Relaxed surfaces of Ba2MnO3 (Pnma)

Miller indices refer to the conventional cell with roughly a = 7.7 Å, b = 3.7 Å, c = 14.7 Å. A slab's termination, or an adsorbate's site, needn't be the most stable one. Unless it was free, the lattice is the bulk crystal's, which may come from another functional.

A (210) slab with H added as an adsorbate (48 Ba, 1 H, 24 Mn and 72 O atoms, net moment 1 μB), relaxed in r2SCAN with the first 80 atoms held:
145
Lattice="14.6926 0 0 -0.0229 21.3977 0 0 0 23.885" pbc="T T F"
O 11.276 2.569 6.867
Mn 9.37 2.92 6.855
O 10.737 7.917 6.867
Mn 12.641 8.274 6.859
O 11.264 13.268 6.867
Mn 9.359 13.619 6.855
O 10.726 18.616 6.867
Mn 12.63 18.972 6.859
Ba 11.528 5.256 7.029
Ba 10.477 10.604 7.032
Ba 11.516 15.955 7.029
Ba 10.465 21.303 7.032
Ba 14.233 1.718 7.465
Ba 7.781 7.068 7.466
Ba 14.222 12.417 7.465
Ba 7.77 17.767 7.466
O 8.932 4.66 7.609
O 13.076 10.014 7.614
O 8.921 15.359 7.609
O 13.064 20.713 7.614
O 8.561 1.503 7.861
O 13.453 6.855 7.861
O 8.55 12.202 7.861
O 13.441 17.553 7.861
O 0.948 3.696 8.196
O 6.371 9.046 8.196
O 0.937 14.395 8.196
O 6.359 19.745 8.196
Ba 4.053 0.001 8.804
Ba 6.663 3.077 8.824
Ba 3.273 5.35 8.798
Ba 0.657 8.43 8.826
Ba 4.042 10.7 8.804
Ba 6.651 13.776 8.824
Ba 3.261 16.048 8.798
Ba 0.645 19.129 8.826
O 1.469 0.573 8.856
O 5.857 5.928 8.855
O 1.458 11.272 8.856
O 5.846 16.627 8.855
O 3.959 2.792 9.077
O 3.362 8.14 9.077
O 3.947 13.491 9.077
O 3.351 18.839 9.077
Mn 1.973 2.484 9.325
Mn 5.347 7.834 9.324
Mn 1.962 13.183 9.325
Mn 5.336 18.533 9.324
Mn 9.258 5.264 9.567
Mn 12.744 10.616 9.573
Mn 9.246 15.963 9.567
Mn 12.733 21.315 9.573
Ba 10.533 2.375 9.721
O 11.245 5.01 9.652
Ba 11.477 7.725 9.722
O 10.758 10.358 9.653
Ba 10.521 13.074 9.721
O 11.234 15.709 9.652
Ba 11.466 18.424 9.722
O 10.746 21.057 9.653
Ba 13.986 4.611 9.879
Ba 8.018 9.96 9.885
Ba 13.975 15.31 9.879
Ba 8.007 20.659 9.885
O 13.157 1.843 10.014
O 8.854 7.186 10.013
O 13.145 12.542 10.014
O 8.842 17.885 10.013
O 6.297 1.114 10.685
O 8.374 3.87 10.7
O 1.023 6.461 10.685
O 13.636 9.222 10.7
O 6.285 11.813 10.685
O 8.362 14.569 10.7
O 1.011 17.159 10.685
O 13.625 19.921 10.7
O 1.514 3.141 11.371
O 5.805 8.497 11.372
O 1.502 13.84 11.371
O 5.794 19.196 11.372
Ba 0.694 0.367 11.512
Ba 6.633 5.717 11.496
Ba 0.676 11.08 11.503
Ba 6.628 16.43 11.504
Ba 4.148 2.596 11.679
O 3.9 5.326 11.743
Ba 3.189 7.953 11.663
O 3.412 10.672 11.734
Ba 4.126 13.311 11.665
O 3.89 16.024 11.733
Ba 3.17 18.661 11.666
O 3.391 21.37 11.71
Mn 1.922 5.061 11.82
Mn 5.4 10.42 11.819
Mn 1.905 15.768 11.812
Mn 5.38 21.11 11.796
Mn 12.681 2.475 12.018
Mn 9.308 7.853 12.058
Mn 12.687 13.2 12.065
Mn 9.297 18.549 12.057
O 10.712 2.177 12.298
O 11.294 7.539 12.309
O 10.701 12.89 12.309
O 11.283 18.244 12.31
O 13.175 4.395 12.528
Ba 14.003 7.281 12.547
O 8.8 9.756 12.53
O 13.19 15.111 12.529
O 8.798 20.463 12.522
Ba 8.096 1.874 12.563
Ba 10.592 4.99 12.587
Ba 11.378 10.339 12.588
Ba 7.991 12.61 12.563
Ba 10.608 15.683 12.582
Ba 13.999 17.948 12.56
Ba 11.395 21.007 12.601
O 13.702 1.287 13.178
O 8.287 6.633 13.181
O 13.718 11.989 13.191
O 8.273 17.348 13.193
O 6.076 3.514 13.473
O 1.213 8.807 13.526
O 6.092 14.18 13.526
O 1.193 19.539 13.514
O 5.652 0.272 13.766
O 1.589 5.633 13.794
O 5.722 11.021 13.778
O 1.574 16.381 13.769
Ba 0.297 3.324 13.904
Ba 6.869 8.608 13.919
Ba 0.434 13.968 13.923
Ba 6.89 19.338 13.945
Ba 4.201 5.044 14.379
Ba 3.129 10.42 14.356
Ba 4.168 15.789 14.355
Ba 3.156 21.149 14.37
Mn 5.614 2.036 14.476
O 3.763 2.345 14.52
Mn 2.034 7.384 14.521
O 3.934 7.754 14.512
Mn 5.278 12.763 14.53
O 3.372 13.112 14.512
Mn 2.005 18.129 14.524
O 3.911 18.475 14.518
H 7.092 1.893 15.248

A (210) slab with H added as an adsorbate (48 Ba, 1 H, 24 Mn and 72 O atoms, net moment 1 μB), relaxed in r2SCAN with the first 80 atoms held:
145
Lattice="14.6926 0 0 -0.0229 21.3977 0 0 0 23.885" pbc="T T F"
O 11.276 2.569 6.867
Mn 9.37 2.92 6.855
O 10.737 7.917 6.867
Mn 12.641 8.274 6.859
O 11.264 13.268 6.867
Mn 9.359 13.619 6.855
O 10.726 18.616 6.867
Mn 12.63 18.972 6.859
Ba 11.528 5.256 7.029
Ba 10.477 10.604 7.032
Ba 11.516 15.955 7.029
Ba 10.465 21.303 7.032
Ba 14.233 1.718 7.465
Ba 7.781 7.068 7.466
Ba 14.222 12.417 7.465
Ba 7.77 17.767 7.466
O 8.932 4.66 7.609
O 13.076 10.014 7.614
O 8.921 15.359 7.609
O 13.064 20.713 7.614
O 8.561 1.503 7.861
O 13.453 6.855 7.861
O 8.55 12.202 7.861
O 13.441 17.553 7.861
O 0.948 3.696 8.196
O 6.371 9.046 8.196
O 0.937 14.395 8.196
O 6.359 19.745 8.196
Ba 4.053 0.001 8.804
Ba 6.663 3.077 8.824
Ba 3.273 5.35 8.798
Ba 0.657 8.43 8.826
Ba 4.042 10.7 8.804
Ba 6.651 13.776 8.824
Ba 3.261 16.048 8.798
Ba 0.645 19.129 8.826
O 1.469 0.573 8.856
O 5.857 5.928 8.855
O 1.458 11.272 8.856
O 5.846 16.627 8.855
O 3.959 2.792 9.077
O 3.362 8.14 9.077
O 3.947 13.491 9.077
O 3.351 18.839 9.077
Mn 1.973 2.484 9.325
Mn 5.347 7.834 9.324
Mn 1.962 13.183 9.325
Mn 5.336 18.533 9.324
Mn 9.258 5.264 9.567
Mn 12.744 10.616 9.573
Mn 9.246 15.963 9.567
Mn 12.733 21.315 9.573
Ba 10.533 2.375 9.721
O 11.245 5.01 9.652
Ba 11.477 7.725 9.722
O 10.758 10.358 9.653
Ba 10.521 13.074 9.721
O 11.234 15.709 9.652
Ba 11.466 18.424 9.722
O 10.746 21.057 9.653
Ba 13.986 4.611 9.879
Ba 8.018 9.96 9.885
Ba 13.975 15.31 9.879
Ba 8.007 20.659 9.885
O 13.157 1.843 10.014
O 8.854 7.186 10.013
O 13.145 12.542 10.014
O 8.842 17.885 10.013
O 6.297 1.114 10.685
O 8.374 3.87 10.7
O 1.023 6.461 10.685
O 13.636 9.222 10.7
O 6.285 11.813 10.685
O 8.362 14.569 10.7
O 1.011 17.159 10.685
O 13.625 19.921 10.7
O 1.514 3.141 11.371
O 5.805 8.497 11.372
O 1.502 13.84 11.371
O 5.794 19.196 11.372
Ba 0.687 0.382 11.493
Ba 6.638 5.728 11.499
Ba 0.676 11.08 11.514
Ba 6.621 16.423 11.526
Ba 4.14 2.616 11.659
O 3.901 5.327 11.73
Ba 3.181 7.959 11.665
O 3.416 10.673 11.737
Ba 4.126 13.299 11.664
Ba 3.171 18.655 11.668
O 3.399 21.374 11.729
Mn 1.915 5.066 11.812
Mn 5.403 10.413 11.817
Mn 1.906 15.757 11.817
O 3.895 16.026 11.771
Mn 5.383 21.114 11.835
Mn 12.683 13.197 12.044
Mn 9.321 18.537 12.026
Mn 12.697 2.506 12.056
Mn 9.315 7.851 12.058
O 10.713 2.191 12.307
O 11.299 7.544 12.308
O 10.699 12.891 12.305
O 11.298 18.238 12.299
Ba 8.015 1.934 12.547
O 13.2 4.414 12.529
O 8.804 9.754 12.53
O 13.181 15.113 12.524
Ba 13.955 17.962 12.534
O 8.822 20.453 12.525
Ba 10.617 4.991 12.59
Ba 14.003 7.257 12.557
Ba 11.392 10.331 12.594
Ba 8.007 12.596 12.553
Ba 10.599 15.672 12.598
Ba 11.396 21.042 12.6
O 13.726 1.292 13.178
O 8.3 6.627 13.182
O 13.697 11.989 13.186
O 8.304 17.345 13.178
O 6.116 3.485 13.52
O 1.205 8.829 13.523
O 6.098 14.158 13.531
O 1.247 19.546 13.482
O 5.71 0.298 13.799
O 1.58 5.667 13.769
O 5.744 10.978 13.779
O 1.605 16.309 13.788
Ba 0.418 3.281 13.929
Ba 6.886 8.6 13.929
Ba 7.004 19.376 13.936
Ba 0.354 13.986 13.962
Ba 4.179 5.078 14.358
Ba 3.134 10.415 14.368
Ba 4.119 15.636 14.414
Ba 3.041 21.222 14.368
Mn 5.316 2.059 14.516
O 3.397 2.424 14.485
Mn 2.013 7.406 14.523
O 3.918 7.757 14.511
Mn 5.339 12.71 14.53
O 3.429 13.079 14.521
Mn 1.806 18.062 14.522
O 3.967 18.464 14.622
H 4.044 18.52 15.591

A (210) slab with H added as an adsorbate (48 Ba, 1 H, 24 Mn and 72 O atoms, net moment 1 μB), relaxed in r2SCAN with the first 80 atoms held:
145
Lattice="14.6926 0 0 -0.0229 21.3977 0 0 0 23.885" pbc="T T F"
O 11.276 2.569 6.867
Mn 9.37 2.92 6.855
O 10.737 7.917 6.867
Mn 12.641 8.274 6.859
O 11.264 13.268 6.867
Mn 9.359 13.619 6.855
O 10.726 18.616 6.867
Mn 12.63 18.972 6.859
Ba 11.528 5.256 7.029
Ba 10.477 10.604 7.032
Ba 11.516 15.955 7.029
Ba 10.465 21.303 7.032
Ba 14.233 1.718 7.465
Ba 7.781 7.068 7.466
Ba 14.222 12.417 7.465
Ba 7.77 17.767 7.466
O 8.932 4.66 7.609
O 13.076 10.014 7.614
O 8.921 15.359 7.609
O 13.064 20.713 7.614
O 8.561 1.503 7.861
O 13.453 6.855 7.861
O 8.55 12.202 7.861
O 13.441 17.553 7.861
O 0.948 3.696 8.196
O 6.371 9.046 8.196
O 0.937 14.395 8.196
O 6.359 19.745 8.196
Ba 4.053 0.001 8.804
Ba 6.663 3.077 8.824
Ba 3.273 5.35 8.798
Ba 0.657 8.43 8.826
Ba 4.042 10.7 8.804
Ba 6.651 13.776 8.824
Ba 3.261 16.048 8.798
Ba 0.645 19.129 8.826
O 1.469 0.573 8.856
O 5.857 5.928 8.855
O 1.458 11.272 8.856
O 5.846 16.627 8.855
O 3.959 2.792 9.077
O 3.362 8.14 9.077
O 3.947 13.491 9.077
O 3.351 18.839 9.077
Mn 1.973 2.484 9.325
Mn 5.347 7.834 9.324
Mn 1.962 13.183 9.325
Mn 5.336 18.533 9.324
Mn 9.258 5.264 9.567
Mn 12.744 10.616 9.573
Mn 9.246 15.963 9.567
Mn 12.733 21.315 9.573
Ba 10.533 2.375 9.721
O 11.245 5.01 9.652
Ba 11.477 7.725 9.722
O 10.758 10.358 9.653
Ba 10.521 13.074 9.721
O 11.234 15.709 9.652
Ba 11.466 18.424 9.722
O 10.746 21.057 9.653
Ba 13.986 4.611 9.879
Ba 8.018 9.96 9.885
Ba 13.975 15.31 9.879
Ba 8.007 20.659 9.885
O 13.157 1.843 10.014
O 8.854 7.186 10.013
O 13.145 12.542 10.014
O 8.842 17.885 10.013
O 6.297 1.114 10.685
O 8.374 3.87 10.7
O 1.023 6.461 10.685
O 13.636 9.222 10.7
O 6.285 11.813 10.685
O 8.362 14.569 10.7
O 1.011 17.159 10.685
O 13.625 19.921 10.7
O 1.514 3.141 11.371
O 5.805 8.497 11.372
O 1.502 13.84 11.371
O 5.794 19.196 11.372
Ba 0.696 0.419 11.456
Ba 6.644 5.721 11.508
Ba 0.671 11.093 11.511
Ba 6.613 16.415 11.501
Ba 4.143 2.611 11.677
O 3.899 5.321 11.734
Ba 3.183 7.962 11.663
O 3.411 10.674 11.732
Ba 4.12 13.313 11.666
O 3.888 16.039 11.729
Ba 3.167 18.655 11.696
Mn 1.915 5.068 11.817
Mn 5.397 10.421 11.818
Mn 1.903 15.761 11.803
Mn 5.39 21.118 11.83
O 3.395 21.359 11.81
Mn 9.3 18.526 12.038
Mn 12.703 2.47 12.074
Mn 9.317 7.853 12.064
Mn 12.691 13.221 12.074
O 10.724 2.172 12.307
O 11.301 7.537 12.308
O 10.703 12.894 12.311
O 11.284 18.2 12.302
Ba 8.034 1.907 12.545
O 13.202 4.38 12.539
O 8.807 9.762 12.531
O 13.181 15.144 12.524
O 8.804 20.433 12.516
Ba 10.623 4.984 12.586
Ba 14.005 7.267 12.556
Ba 11.384 10.345 12.588
Ba 7.981 12.605 12.566
Ba 10.554 15.658 12.609
Ba 13.912 17.799 12.561
Ba 11.381 21.002 12.588
O 13.746 1.247 13.196
O 8.291 6.647 13.192
O 13.73 12.027 13.203
O 8.278 17.322 13.178
O 6.154 3.525 13.485
O 1.204 8.829 13.522
O 6.082 14.201 13.527
O 1.519 16.443 13.706
O 1.026 19.679 13.665
O 5.793 0.346 13.788
O 1.585 5.66 13.779
O 5.721 11.039 13.773
Ba 0.422 3.271 13.935
Ba 6.878 8.624 13.92
Ba 6.902 19.312 13.919
Ba 0.434 13.999 13.971
H 0.362 20.167 14.174
Ba 4.196 5.092 14.359
Ba 3.121 10.436 14.356
Ba 4.15 15.795 14.372
O 3.865 18.55 14.404
Mn 5.401 2.113 14.521
O 3.493 2.432 14.534
Mn 2.016 7.408 14.521
O 3.919 7.775 14.505
Mn 5.269 12.779 14.526
O 3.362 13.14 14.48
Ba 3.261 21.17 14.473
Mn 2.001 18.07 14.639

A (210) slab with H added as an adsorbate (48 Ba, 1 H, 24 Mn and 72 O atoms, net moment 1 μB), relaxed in r2SCAN with the first 80 atoms held:
145
Lattice="14.6926 0 0 -0.0229 21.3977 0 0 0 23.885" pbc="T T F"
O 11.276 2.569 6.867
Mn 9.37 2.92 6.855
O 10.737 7.917 6.867
Mn 12.641 8.274 6.859
O 11.264 13.268 6.867
Mn 9.359 13.619 6.855
O 10.726 18.616 6.867
Mn 12.63 18.972 6.859
Ba 11.528 5.256 7.029
Ba 10.477 10.604 7.032
Ba 11.516 15.955 7.029
Ba 10.465 21.303 7.032
Ba 14.233 1.718 7.465
Ba 7.781 7.068 7.466
Ba 14.222 12.417 7.465
Ba 7.77 17.767 7.466
O 8.932 4.66 7.609
O 13.076 10.014 7.614
O 8.921 15.359 7.609
O 13.064 20.713 7.614
O 8.561 1.503 7.861
O 13.453 6.855 7.861
O 8.55 12.202 7.861
O 13.441 17.553 7.861
O 0.948 3.696 8.196
O 6.371 9.046 8.196
O 0.937 14.395 8.196
O 6.359 19.745 8.196
Ba 4.053 0.001 8.804
Ba 6.663 3.077 8.824
Ba 3.273 5.35 8.798
Ba 0.657 8.43 8.826
Ba 4.042 10.7 8.804
Ba 6.651 13.776 8.824
Ba 3.261 16.048 8.798
Ba 0.645 19.129 8.826
O 1.469 0.573 8.856
O 5.857 5.928 8.855
O 1.458 11.272 8.856
O 5.846 16.627 8.855
O 3.959 2.792 9.077
O 3.362 8.14 9.077
O 3.947 13.491 9.077
O 3.351 18.839 9.077
Mn 1.973 2.484 9.325
Mn 5.347 7.834 9.324
Mn 1.962 13.183 9.325
Mn 5.336 18.533 9.324
Mn 9.258 5.264 9.567
Mn 12.744 10.616 9.573
Mn 9.246 15.963 9.567
Mn 12.733 21.315 9.573
Ba 10.533 2.375 9.721
O 11.245 5.01 9.652
Ba 11.477 7.725 9.722
O 10.758 10.358 9.653
Ba 10.521 13.074 9.721
O 11.234 15.709 9.652
Ba 11.466 18.424 9.722
O 10.746 21.057 9.653
Ba 13.986 4.611 9.879
Ba 8.018 9.96 9.885
Ba 13.975 15.31 9.879
Ba 8.007 20.659 9.885
O 13.157 1.843 10.014
O 8.854 7.186 10.013
O 13.145 12.542 10.014
O 8.842 17.885 10.013
O 6.297 1.114 10.685
O 8.374 3.87 10.7
O 1.023 6.461 10.685
O 13.636 9.222 10.7
O 6.285 11.813 10.685
O 8.362 14.569 10.7
O 1.011 17.159 10.685
O 13.625 19.921 10.7
O 1.514 3.141 11.371
O 5.805 8.497 11.372
O 1.502 13.84 11.371
O 5.794 19.196 11.372
Ba 0.701 0.366 11.497
Ba 6.637 5.739 11.49
Ba 0.689 11.063 11.504
Ba 6.635 16.412 11.602
Ba 4.136 2.611 11.659
O 3.907 5.322 11.724
Ba 3.183 7.96 11.664
O 3.407 10.659 11.723
Ba 4.119 13.32 11.669
O 3.875 16.034 11.728
Ba 3.17 18.645 11.675
O 3.399 21.378 11.713
Mn 1.921 5.069 11.807
Mn 5.392 10.422 11.82
Mn 1.9 15.765 11.815
Mn 5.38 21.115 11.821
Mn 12.716 2.545 12.048
Mn 12.722 13.173 12.049
Mn 9.309 7.85 12.064
Mn 9.404 18.616 12.137
O 10.732 2.184 12.313
O 11.294 7.536 12.309
O 10.726 12.876 12.303
O 11.224 18.281 12.334
Ba 7.993 1.942 12.547
O 13.212 4.43 12.534
O 8.803 9.748 12.535
O 13.205 15.095 12.503
Ba 10.64 15.593 12.539
Ba 14.014 17.921 12.548
O 8.858 20.381 12.467
Ba 10.612 5.001 12.592
Ba 14.004 7.251 12.559
Ba 11.389 10.33 12.593
Ba 7.975 12.579 12.561
Ba 11.505 21.12 12.627
O 8.643 17.327 13.057
O 13.705 1.292 13.175
O 8.297 6.621 13.185
O 13.738 11.979 13.198
O 6.061 14.085 13.444
O 6.114 3.451 13.523
O 1.205 8.804 13.525
O 1.122 19.55 13.471
O 1.482 16.419 13.738
O 5.721 0.297 13.786
O 1.591 5.65 13.77
O 5.712 10.986 13.786
Ba 0.467 3.266 13.921
Ba 6.869 8.609 13.923
Ba 0.467 13.951 13.924
Ba 6.771 19.272 13.962
H 6.301 16.934 14.302
Ba 4.197 5.073 14.352
Ba 3.124 10.409 14.366
Ba 4.164 15.815 14.411
Ba 3.053 21.13 14.353
Mn 5.274 2.038 14.526
O 3.381 2.444 14.51
Mn 2.023 7.391 14.527
O 3.927 7.74 14.518
Mn 5.248 12.743 14.525
O 3.34 13.058 14.515
Mn 1.921 18.131 14.528
O 3.768 18.61 14.551

A (210) slab (48 Ba, 24 Mn and 72 O atoms), relaxed in r2SCAN with the first 80 atoms held:
144
Lattice="14.6926 0 0 -0.0229 21.3977 0 0 0 23.885" pbc="T T F"
O 11.276 2.569 6.867
Mn 9.37 2.92 6.855
O 10.737 7.917 6.867
Mn 12.641 8.274 6.859
O 11.264 13.268 6.867
Mn 9.359 13.619 6.855
O 10.726 18.616 6.867
Mn 12.63 18.972 6.859
Ba 11.528 5.256 7.029
Ba 10.477 10.604 7.032
Ba 11.516 15.955 7.029
Ba 10.465 21.303 7.032
Ba 14.233 1.718 7.465
Ba 7.781 7.068 7.466
Ba 14.222 12.417 7.465
Ba 7.77 17.767 7.466
O 8.932 4.66 7.609
O 13.076 10.014 7.614
O 8.921 15.359 7.609
O 13.064 20.713 7.614
O 8.561 1.503 7.861
O 13.453 6.855 7.861
O 8.55 12.202 7.861
O 13.441 17.553 7.861
O 0.948 3.696 8.196
O 6.371 9.046 8.196
O 0.937 14.395 8.196
O 6.359 19.745 8.196
Ba 4.053 0.001 8.804
Ba 6.663 3.077 8.824
Ba 3.273 5.35 8.798
Ba 0.657 8.43 8.826
Ba 4.042 10.7 8.804
Ba 6.651 13.776 8.824
Ba 3.261 16.048 8.798
Ba 0.645 19.129 8.826
O 1.469 0.573 8.856
O 5.857 5.928 8.855
O 1.458 11.272 8.856
O 5.846 16.627 8.855
O 3.959 2.792 9.077
O 3.362 8.14 9.077
O 3.947 13.491 9.077
O 3.351 18.839 9.077
Mn 1.973 2.484 9.325
Mn 5.347 7.834 9.324
Mn 1.962 13.183 9.325
Mn 5.336 18.533 9.324
Mn 9.258 5.264 9.567
Mn 12.744 10.616 9.573
Mn 9.246 15.963 9.567
Mn 12.733 21.315 9.573
Ba 10.533 2.375 9.721
O 11.245 5.01 9.652
Ba 11.477 7.725 9.722
O 10.758 10.358 9.653
Ba 10.521 13.074 9.721
O 11.234 15.709 9.652
Ba 11.466 18.424 9.722
O 10.746 21.057 9.653
Ba 13.986 4.611 9.879
Ba 8.018 9.96 9.885
Ba 13.975 15.31 9.879
Ba 8.007 20.659 9.885
O 13.157 1.843 10.014
O 8.854 7.186 10.013
O 13.145 12.542 10.014
O 8.842 17.885 10.013
O 6.297 1.114 10.685
O 8.374 3.87 10.7
O 1.023 6.461 10.685
O 13.636 9.222 10.7
O 6.285 11.813 10.685
O 8.362 14.569 10.7
O 1.011 17.159 10.685
O 13.625 19.921 10.7
O 1.514 3.141 11.371
O 5.805 8.497 11.372
O 1.502 13.84 11.371
O 5.794 19.196 11.372
Ba 0.683 0.373 11.511
Ba 6.64 5.721 11.501
Ba 0.674 11.072 11.507
Ba 6.63 16.421 11.501
Ba 4.141 2.61 11.667
O 3.9 5.325 11.734
Ba 3.183 7.958 11.663
O 3.414 10.674 11.733
Ba 4.126 13.308 11.664
O 3.89 16.024 11.733
Ba 3.171 18.659 11.665
O 3.405 21.372 11.741
Mn 1.914 5.067 11.812
Mn 5.401 10.419 11.819
Mn 1.903 15.766 11.812
Mn 5.392 21.119 11.82
Mn 12.686 2.497 12.061
Mn 9.312 7.851 12.063
Mn 12.686 13.2 12.062
Mn 9.303 18.544 12.06
O 10.706 2.191 12.308
O 11.296 7.543 12.308
O 10.701 12.89 12.309
O 11.287 18.239 12.309
O 13.196 4.408 12.531
O 8.801 9.757 12.532
O 13.191 15.109 12.53
O 8.792 20.447 12.532
Ba 8.008 1.908 12.562
Ba 10.611 4.985 12.58
Ba 14.002 7.256 12.557
Ba 11.388 10.334 12.587
Ba 7.997 12.604 12.561
Ba 10.605 15.681 12.583
Ba 13.991 17.951 12.558
Ba 11.372 21.028 12.586
O 13.713 1.286 13.188
O 8.288 6.637 13.189
O 13.712 11.987 13.19
O 8.28 17.332 13.19
O 6.11 3.481 13.526
O 1.205 8.829 13.523
O 6.098 14.179 13.524
O 1.193 19.528 13.524
O 5.741 0.323 13.778
O 1.582 5.669 13.772
O 5.728 11.023 13.777
O 1.573 16.369 13.771
Ba 0.418 3.274 13.916
Ba 6.876 8.615 13.92
Ba 0.428 13.965 13.92
Ba 6.869 19.312 13.917
Ba 4.181 5.077 14.358
Ba 3.131 10.426 14.357
Ba 4.171 15.779 14.354
Ba 3.121 21.127 14.361
Mn 5.307 2.061 14.54
O 3.407 2.411 14.536
Mn 2.015 7.41 14.525
O 3.92 7.766 14.517
Mn 5.288 12.763 14.529
O 3.382 13.114 14.519
Mn 2.007 18.108 14.524
O 3.911 18.465 14.517

A (210) slab (48 Ba, 24 Mn and 72 O atoms), relaxed in HSE06+D4 with the first 80 atoms held:
144
Lattice="14.6926 0 0 -0.0229 21.3977 0 0 0 23.885" pbc="T T F"
O 11.276 2.569 6.867
Mn 9.37 2.92 6.855
O 10.737 7.917 6.867
Mn 12.641 8.274 6.859
O 11.264 13.268 6.867
Mn 9.359 13.619 6.855
O 10.726 18.616 6.867
Mn 12.63 18.972 6.859
Ba 11.528 5.256 7.029
Ba 10.477 10.604 7.032
Ba 11.516 15.955 7.029
Ba 10.465 21.303 7.032
Ba 14.233 1.718 7.465
Ba 7.781 7.068 7.466
Ba 14.222 12.417 7.465
Ba 7.77 17.767 7.466
O 8.932 4.66 7.609
O 13.076 10.014 7.614
O 8.921 15.359 7.609
O 13.064 20.713 7.614
O 8.561 1.503 7.861
O 13.453 6.855 7.861
O 8.55 12.202 7.861
O 13.441 17.553 7.861
O 0.948 3.696 8.196
O 6.371 9.046 8.196
O 0.937 14.395 8.196
O 6.359 19.745 8.196
Ba 4.053 0.001 8.804
Ba 6.663 3.077 8.824
Ba 3.273 5.35 8.798
Ba 0.657 8.43 8.826
Ba 4.042 10.7 8.804
Ba 6.651 13.776 8.824
Ba 3.261 16.048 8.798
Ba 0.645 19.129 8.826
O 1.469 0.573 8.856
O 5.857 5.928 8.855
O 1.458 11.272 8.856
O 5.846 16.627 8.855
O 3.959 2.792 9.077
O 3.362 8.14 9.077
O 3.947 13.491 9.077
O 3.351 18.839 9.077
Mn 1.973 2.484 9.325
Mn 5.347 7.834 9.324
Mn 1.962 13.183 9.325
Mn 5.336 18.533 9.324
Mn 9.258 5.264 9.567
Mn 12.744 10.616 9.573
Mn 9.246 15.963 9.567
Mn 12.733 21.315 9.573
Ba 10.533 2.375 9.721
O 11.245 5.01 9.652
Ba 11.477 7.725 9.722
O 10.758 10.358 9.653
Ba 10.521 13.074 9.721
O 11.234 15.709 9.652
Ba 11.466 18.424 9.722
O 10.746 21.057 9.653
Ba 13.986 4.611 9.879
Ba 8.018 9.96 9.885
Ba 13.975 15.31 9.879
Ba 8.007 20.659 9.885
O 13.157 1.843 10.014
O 8.854 7.186 10.013
O 13.145 12.542 10.014
O 8.842 17.885 10.013
O 6.297 1.114 10.685
O 8.374 3.87 10.7
O 1.023 6.461 10.685
O 13.636 9.222 10.7
O 6.285 11.813 10.685
O 8.362 14.569 10.7
O 1.011 17.159 10.685
O 13.625 19.921 10.7
O 1.514 3.141 11.371
O 5.805 8.497 11.372
O 1.502 13.84 11.371
O 5.794 19.196 11.372
Ba 0.681 0.359 11.503
Ba 6.644 5.709 11.498
Ba 0.669 11.058 11.503
Ba 6.632 16.408 11.498
Ba 4.122 2.609 11.644
Ba 3.197 7.958 11.643
Ba 4.111 13.308 11.644
Ba 3.186 18.657 11.643
O 3.912 5.323 11.716
O 3.402 10.671 11.717
O 3.901 16.021 11.716
O 3.39 21.369 11.717
Mn 1.916 5.073 11.818
Mn 5.399 10.426 11.824
Mn 1.904 15.772 11.818
Mn 5.387 21.125 11.824
Mn 12.707 2.488 12.047
Mn 9.303 7.835 12.048
Mn 12.695 13.186 12.047
Mn 9.291 18.534 12.048
O 10.703 2.188 12.278
O 11.306 7.538 12.279
O 10.692 12.886 12.278
O 11.294 18.237 12.279
Ba 8.004 1.942 12.52
O 13.207 4.417 12.495
Ba 10.664 4.989 12.549
Ba 14.006 7.287 12.518
O 8.798 9.762 12.498
Ba 7.993 12.641 12.52
O 13.196 15.116 12.495
Ba 10.652 15.688 12.549
Ba 13.995 17.986 12.518
O 8.786 20.461 12.498
Ba 11.34 10.339 12.554
Ba 11.329 21.038 12.554
O 13.748 1.276 13.176
O 8.262 6.625 13.176
O 13.736 11.975 13.176
O 8.25 17.324 13.176
O 6.104 3.471 13.476
O 1.211 8.818 13.477
O 6.093 14.169 13.476
O 1.2 19.517 13.477
O 5.732 0.264 13.809
O 1.591 5.61 13.804
O 5.721 10.963 13.809
O 1.58 16.309 13.804
Ba 0.445 3.248 13.891
Ba 6.871 8.598 13.89
Ba 0.434 13.947 13.891
Ba 6.859 19.297 13.89
Ba 4.188 5.064 14.304
Ba 3.126 10.411 14.307
Ba 4.176 15.763 14.304
Ba 3.115 21.11 14.307
Mn 5.29 2.039 14.486
O 3.373 2.384 14.475
Mn 2.027 7.385 14.483
O 3.944 7.734 14.475
Mn 5.279 12.738 14.486
O 3.361 13.083 14.475
Mn 2.016 18.084 14.483
O 3.933 18.433 14.475
